Relaxed surfaces of BeSiN2 (R32)

Miller indices refer to the conventional cell with roughly a = 7.1 Å, c = 8.6 Å. A slab's termination, or an adsorbate's site, needn't be the most stable one. Unless it was free, the lattice is the bulk crystal's, which may come from another functional.

A (01-12) slab (9 Be, 18 N and 9 Si atoms), relaxed in r2SCAN:
36
Lattice="4.9518 0 0 0 7.0125 0 0 0 22.5062" pbc="T T F"
N 3.703 4.232 6.94
N 1.152 6.229 6.886
Si 1.192 0.781 7.288
Be 3.682 2.738 7.257
Be 2.493 5.182 7.648
Si 4.875 5.203 7.648
N 2.451 1.719 7.868
N 4.913 1.747 7.882
N 1.181 4.438 8.623
N 3.708 6.145 8.581
Si 3.689 0.816 8.696
Be 1.193 2.728 8.694
N 3.704 0.886 10.4
N 1.176 2.694 10.414
Si 1.193 4.432 10.358
Be 3.684 6.104 10.364
Be 2.435 1.792 11.253
Si 4.911 1.792 11.253
N 2.435 5.24 11.253
N 4.911 5.251 11.253
N 1.166 0.886 12.106
N 3.693 2.694 12.092
Si 3.677 4.432 12.148
Be 1.186 6.104 12.142
Si 1.181 0.816 13.81
Be 3.677 2.728 13.812
N 3.688 4.438 13.883
N 1.162 6.145 13.925
N 2.419 1.719 14.638
N 4.908 1.747 14.624
Be 2.377 5.182 14.858
Si 4.947 5.203 14.858
Si 3.677 0.781 15.218
Be 1.188 2.738 15.249
N 1.166 4.232 15.566
N 3.717 6.229 15.62

A (10-10) slab (18 Be, 36 N and 18 Si atoms), relaxed in r2SCAN:
72
Lattice="7.0125 0 0 0 8.5529 0 0 0 24.9106" pbc="T T F"
N 6.05 4.186 7.005
N 1.024 8.461 7.023
Be 0.752 4.132 7.207
Si 6.406 8.426 7.178
N 1.791 2.979 7.388
N 5.365 7.155 7.354
N 5.831 1.312 7.746
Be 1.371 1.402 7.684
Si 5.369 2.865 7.675
Be 1.578 7.139 7.682
Si 6.066 5.688 7.879
N 0.803 5.658 7.981
Si 2.621 2.919 8.859
Be 4.374 7.137 8.891
N 4.381 2.872 9.021
N 2.579 7.089 9.007
N 1.888 1.422 9.37
N 5.242 5.719 9.411
Be 5.155 1.36 9.455
Si 1.72 5.663 9.47
N 2.61 4.283 9.94
Be 4.353 4.305 9.977
Si 2.633 8.548 9.951
N 4.353 8.51 9.977
Be 0.879 1.437 10.904
N 0.826 5.689 10.935
Si 6.112 5.717 10.92
N 6.095 1.423 10.953
N 1.761 0.02 11.446
Si 5.24 0 11.457
Be 1.725 4.267 11.459
N 5.297 4.292 11.462
Be 0.863 7.127 11.943
N 6.101 7.135 11.912
N 0.843 2.839 11.969
Si 6.122 2.847 11.952
N 4.35 0.012 12.942
Si 2.616 0.004 12.959
N 2.595 4.269 12.999
Be 4.369 4.277 12.968
N 1.791 7.112 13.448
N 5.267 2.831 13.465
Si 1.734 2.851 13.454
Be 5.231 7.137 13.452
N 2.589 1.428 13.958
Be 4.386 1.414 14.007
Si 2.605 5.687 13.991
N 4.332 5.715 13.976
N 0.847 2.894 14.933
Be 0.846 7.099 14.934
Si 6.14 2.856 14.96
N 6.116 7.121 14.971
Si 5.226 5.741 15.44
N 5.394 1.429 15.541
Be 1.649 1.491 15.456
N 1.736 5.685 15.499
N 6.085 4.314 15.903
N 0.875 8.532 15.889
Be 0.867 4.267 16.02
Si 6.127 8.485 16.051
N 4.309 5.746 16.929
Si 2.56 5.716 17.032
Be 4.877 1.449 17.226
N 2.325 1.539 17.165
Be 5.084 4.265 17.228
Si 1.863 8.539 17.236
N 5.297 8.425 17.523
N 1.858 4.249 17.556
Si 2.899 2.978 17.733
Be 4.258 7.272 17.703
N 4.53 2.943 17.887
N 2.544 7.218 17.905

A (02-21) slab (12 Be, 24 N and 12 Si atoms), relaxed in r2SCAN with the first 24 atoms held:
48
Lattice="6.9932 0 0 -3.4772 6.0674 0 0 0 23.7988" pbc="T T F"
Be 0.875 1.532 9.748
N 2.634 1.532 9.722
Si 3.497 3.033 9.739
N 2.605 4.517 9.748
N 0 3.058 9.775
Si 0.874 4.553 9.757
N 4.388 2.549 11.142
N -0.01 1.045 11.216
Be 3.487 1.012 11.17
Si -0.874 2.545 11.179
N 0.863 5.541 11.179
Be 2.622 5.566 11.188
Si 0.854 0.512 12.619
N 2.585 0.476 12.61
N -0.863 3.558 12.583
Be 4.371 3.558 12.61
Si 0 5.059 12.601
N 3.497 5.084 12.637
N 0.843 1.5 14.041
Be 2.602 1.525 14.05
Be -0.01 3.039 14.031
N 0.892 4.575 14.004
Si 2.623 4.571 14.041
N 3.487 3.071 14.077
N 3.508 1.114 6.919
N -0.775 2.371 6.858
N 2.451 5.455 6.923
Si -0.251 0.799 7.088
Si 4.566 2.352 7.124
Be 0.91 5.724 7.096
N 0.893 0.435 8.245
Si 2.594 0.558 8.31
N 4.43 3.51 8.313
Be 3.415 4.94 8.274
N -0.014 5.118 8.34
Be -0.79 3.577 8.353
N -0.965 2.495 15.443
N 2.666 5.62 15.412
N 3.51 1.012 15.477
Si -0.018 1.075 15.501
Si 4.273 2.571 15.567
Be 0.926 5.497 15.551
Si 2.565 0.2 16.624
Be -1.109 3.693 16.684
Be 3.697 5.107 16.665
N 0.964 0.557 16.817
N 4.25 3.664 16.831
N -0.058 4.882 16.802

A (01-11) slab (21 Be, 42 N and 21 Si atoms), relaxed in r2SCAN with the first 32 atoms held:
84
Lattice="7.0125 0 0 -3.5063 10.4897 0 0 0 25.2982" pbc="T T F"
Be -1.764 10.461 10.566
N 1.798 10.461 10.566
N -0.899 6.694 10.947
N 0.86 1.443 10.956
Si 6.141 1.432 10.971
Be 0.882 6.677 10.971
Si -1.764 8.126 11.391
N 1.786 8.126 11.391
Si 2.635 4.331 11.812
N 4.366 4.32 11.827
N -0.899 9.559 11.836
Be 0.882 9.576 11.812
Be -1.764 5.792 12.217
N 1.798 5.792 12.217
Be 0.882 2.008 12.622
N 6.113 2.025 12.598
Si 2.635 7.253 12.622
N 4.366 7.264 12.606
N 1.786 3.458 13.042
Si 5.249 3.458 13.042
N -0.899 4.891 13.486
Be 0.882 4.907 13.463
N 0.86 10.142 13.478
Si -0.871 10.153 13.462
N 1.798 1.123 13.867
Be 5.248 1.123 13.867
N 2.607 7.846 14.248
Si 2.635 2.584 14.272
N 4.366 2.595 14.257
Be 4.388 7.829 14.272
N -1.72 9.279 14.693
Si 1.742 9.279 14.693
N 0.792 7.792 6.872
Si -0.791 8.046 7.179
N -1.665 9.474 7.296
Be 1.587 9.174 7.463
N 4.557 0.152 7.7
N 2.787 5.53 7.692
Si 2.928 0.129 7.852
Be 4.282 5.669 7.986
Si 1.821 6.859 7.996
N -1.748 7.063 8.139
N 0.775 3.149 8.508
N 2.585 8.377 8.511
Be -2.714 8.519 8.524
Si -0.801 3.332 8.841
Be 1.842 4.65 8.794
N 5.293 4.717 8.958
N 0.868 6.099 9.242
Be 4.522 0.84 9.285
N 2.671 0.943 9.285
Si -0.818 6.16 9.338
Si 1.712 2.312 9.717
N 5.261 2.342 9.78
N 2.587 3.732 10.157
Be 4.297 3.756 10.217
N -2.658 9.003 10.159
Si 2.614 8.987 10.161
Be 0.884 0.24 15.117
N 6.163 0.198 15.091
Si -0.805 5.507 15.1
N 0.889 5.483 15.127
N -1.7 6.928 15.475
Be 1.841 6.928 15.6
Be 4.327 3.116 15.92
N 2.604 3.191 15.897
Si -0.915 8.401 15.944
N 0.813 8.409 15.874
N 5.304 4.564 16.255
Si 1.835 4.701 16.401
Be 4.302 5.956 16.433
N 2.792 6.046 16.683
Si 6.177 0.632 16.796
N 0.877 0.838 16.786
N 5.361 2.185 17.091
Si -0.736 3.565 17.198
Be 1.835 2.376 17.28
Be 0.749 9.158 17.393
N 0.828 3.808 17.544
N -0.961 9.067 17.528
Si 2.065 0.146 17.76
N 1.733 10.263 17.872
Be 4.399 1.152 18.111
N 2.86 1.464 18.312

A (10-14) slab (18 Be, 36 N and 18 Si atoms), relaxed in r2SCAN:
72
Lattice="7.0125 0 0 0 8.5846 0 0 0 24.8387" pbc="T T F"
N 4.495 7.289 6.91
N 2.489 2.981 6.98
Be 4.12 3.049 7.177
Si 2.838 7.271 7.198
N 1.816 8.539 7.34
N 5.2 4.155 7.413
Be 1.903 4.251 7.626
Si 5.064 0.04 7.684
Si 2.492 1.524 7.79
Be 4.535 5.602 7.822
N 4.277 1.468 7.93
N 2.672 5.786 7.939
Si 6.119 4.257 8.807
N 0.863 4.363 8.924
Be 0.898 8.579 8.882
N 6.118 0.036 8.966
N 1.745 1.411 9.377
Si 1.731 5.75 9.434
N 5.353 5.745 9.368
Be 5.247 1.545 9.467
Be 0.87 2.888 9.91
N 6.148 2.919 9.948
Si 6.167 7.143 9.92
N 0.877 7.167 9.89
Si 2.625 1.453 10.877
N 4.359 1.505 10.931
N 2.62 5.715 10.903
Be 4.412 5.726 10.878
N 1.802 2.883 11.401
Si 5.266 2.901 11.428
Be 1.763 7.185 11.419
N 5.312 7.175 11.416
Be 4.394 0.046 11.923
N 2.616 0.056 11.907
Si 2.649 4.306 11.909
N 4.38 4.303 11.908
Be 0.888 2.873 12.916
N 6.123 2.863 12.932
N 0.873 7.202 12.931
Si 6.155 7.198 12.93
Si 1.76 0.019 13.411
N 5.308 0.036 13.438
N 1.806 4.329 13.423
Be 5.269 4.319 13.419
N 0.853 1.414 13.907
N 6.127 5.789 13.935
Si 6.131 1.466 13.962
Be 0.906 5.778 13.961
N 2.642 0 14.891
Be 4.376 0.031 14.929
N 4.383 4.337 14.948
Si 2.661 4.361 14.919
Be 1.741 1.374 15.372
Si 5.237 5.754 15.404
N 5.251 1.509 15.462
N 1.847 5.76 15.471
N 2.612 2.883 15.873
N 4.369 7.141 15.915
Be 4.404 2.925 15.956
Si 2.613 7.247 16.032
N 0.771 1.452 16.909
N 6.178 5.718 16.9
Si 5.998 1.395 17.048
Be 1.029 5.902 17.017
Si 1.558 2.879 17.155
Be 5.409 7.253 17.213
N 1.693 7.349 17.426
N 5.322 2.966 17.499
Si 6.344 4.233 17.641
Be 0.613 8.455 17.662
N 0.989 4.215 17.929
N 5.996 8.523 17.859

A (13-41) slab (21 Be, 42 N and 21 Si atoms), relaxed in r2SCAN with the first 32 atoms held:
84
Lattice="6.9932 0 0 -3.4578 10.5058 0 0 0 25.314" pbc="T T F"
N 0 1.766 10.632
Si 3.497 1.752 10.591
Si 0.874 3.209 11.022
N 2.605 3.177 11.004
N 0.882 8.44 11.007
Be 2.641 8.462 11.023
Be 0.029 9.923 11.417
N 3.526 9.942 11.47
N 4.388 0.903 11.809
Si 6.12 0.89 11.844
Be 4.391 6.143 11.844
N -0.843 6.15 11.818
Si 0.019 7.59 12.244
N 3.516 7.604 12.285
N 0.863 3.773 12.66
Be 2.622 3.794 12.675
Si -2.604 9.047 12.675
N -0.872 9.015 12.657
Be 0.01 5.256 13.07
N 3.506 5.274 13.123
Be 4.371 1.475 13.496
N 6.131 1.482 13.47
N 0.911 6.741 13.462
Si 2.642 6.728 13.496
Si 0 2.922 13.897
N 3.497 2.936 13.938
N -0.892 4.348 14.309
Si 4.37 4.38 14.328
N -2.615 9.611 14.312
Be -0.855 9.632 14.328
Be -0.01 0.588 14.723
N 3.487 0.607 14.775
N 2.454 9.507 6.908
Be 0.92 9.722 7.153
N 3.501 0.685 7.372
Si 6.714 0.303 7.466
N 6.206 1.894 7.668
N 4.487 7.198 7.743
Si 4.556 1.815 7.911
Be 3.458 8.474 7.921
Be -1.017 7.409 8.044
N -0.022 8.826 8.222
N -2.568 10.251 8.497
Si -0.885 10.294 8.536
N 2.492 4.972 8.591
Si 3.495 6.332 8.813
Be 0.983 5.101 8.859
N -0.012 6.47 9.049
N 2.616 7.817 9.324
N 4.441 2.582 9.39
Be -0.792 2.655 9.371
Si 0.923 7.886 9.362
Be 3.385 4.163 9.712
N -0.008 4.12 9.862
Be 0.868 0.309 10.177
N 2.611 0.328 10.187
N 4.366 5.53 10.181
Si -0.931 5.555 10.185
N 0.914 2.054 15.114
Si 2.643 2.06 15.138
Be 0.991 7.354 15.053
N 2.677 7.317 15.156
N 0.077 8.749 15.546
Si 3.526 8.784 15.565
Be -0.956 4.881 15.934
N 4.346 4.953 15.998
N 2.574 10.141 15.973
Si 0.831 10.263 16.048
N 0.001 6.363 16.344
Be 3.513 6.447 16.414
Si -0.906 7.767 16.436
N -2.492 7.892 16.736
Be 0.948 2.391 16.813
N 2.669 2.668 16.79
N -0.004 4.005 17.197
Si 3.514 4.107 17.268
Si 0.945 5.351 17.277
Be 5.886 0.421 17.475
N 4.248 0.392 17.603
N 2.523 5.501 17.619
Be 3.689 1.826 17.828
N -0.038 1.53 17.918
Si -0.916 2.892 18.093
N 4.499 3.249 18.403

A (12-32) slab (18 Be, 36 N and 18 Si atoms), relaxed in r2SCAN with the first 24 atoms held:
72
Lattice="6.9932 0 0 -0.0194 8.5846 0 0 0 24.8921" pbc="T T F"
Be 0.836 4.278 10.905
N 2.595 4.252 10.905
N 0.804 8.571 10.943
Be 2.563 8.58 10.918
N 3.458 1.443 11.401
Si 6.954 1.407 11.426
Be 3.448 5.699 11.427
N 6.945 5.745 11.394
N 0.853 2.81 11.913
Si 2.584 2.846 11.916
Si 0.815 7.147 11.929
N 2.547 7.139 11.965
Be 4.333 1.414 12.927
N 6.092 1.387 12.928
Be 6.06 5.716 12.94
N 4.301 5.706 12.965
Be 6.945 2.835 13.449
N 3.448 2.881 13.417
Si 3.438 7.128 13.449
N 6.935 7.163 13.424
N 4.33 8.53 13.935
Si 6.061 8.567 13.939
Si 4.312 4.283 13.951
N 6.043 4.274 13.987
N 2.745 1.492 7.009
N 0.738 5.736 6.953
Be 1.12 1.53 7.162
Be 2.435 5.804 7.166
N 0.101 2.71 7.425
N 3.378 7.031 7.39
Be 3.29 2.806 7.632
Si 0.197 7.096 7.669
Si 0.759 4.206 7.822
Si 2.741 8.557 7.768
N 0.926 8.567 7.896
N 2.525 4.309 7.952
Be 6.116 2.805 8.812
Be 4.284 7.104 8.81
N 4.309 2.874 8.966
N 6.117 7.145 8.955
Be 6.961 0.042 9.42
Si 3.459 4.302 9.409
N 6.923 4.299 9.372
N 3.494 8.582 9.378
Si 4.333 1.412 9.887
N 4.35 5.682 9.926
Si 6.065 5.688 9.894
N 6.057 1.417 9.97
Be 2.576 2.867 14.922
Be 0.822 7.157 14.919
N 0.833 2.836 14.99
N 2.568 7.114 14.958
Si 6.957 4.239 15.417
Be 3.434 8.523 15.405
N 6.972 0.026 15.46
N 3.414 4.31 15.466
N 0.843 5.622 15.937
N 2.552 1.339 15.957
Si 0.83 1.428 15.98
Si 2.567 5.734 15.985
N 6.013 4.228 16.922
Be 4.187 4.288 17.004
N 4.38 8.533 16.995
Be 6.23 8.514 17.067
Be 6.813 5.704 17.229
Si 3.44 1.291 17.402
N 6.951 1.512 17.494
N 3.468 5.806 17.472
Si 5.856 2.715 17.625
Si 4.597 6.993 17.648
N 4.214 2.706 17.886
N 6.219 6.989 17.876
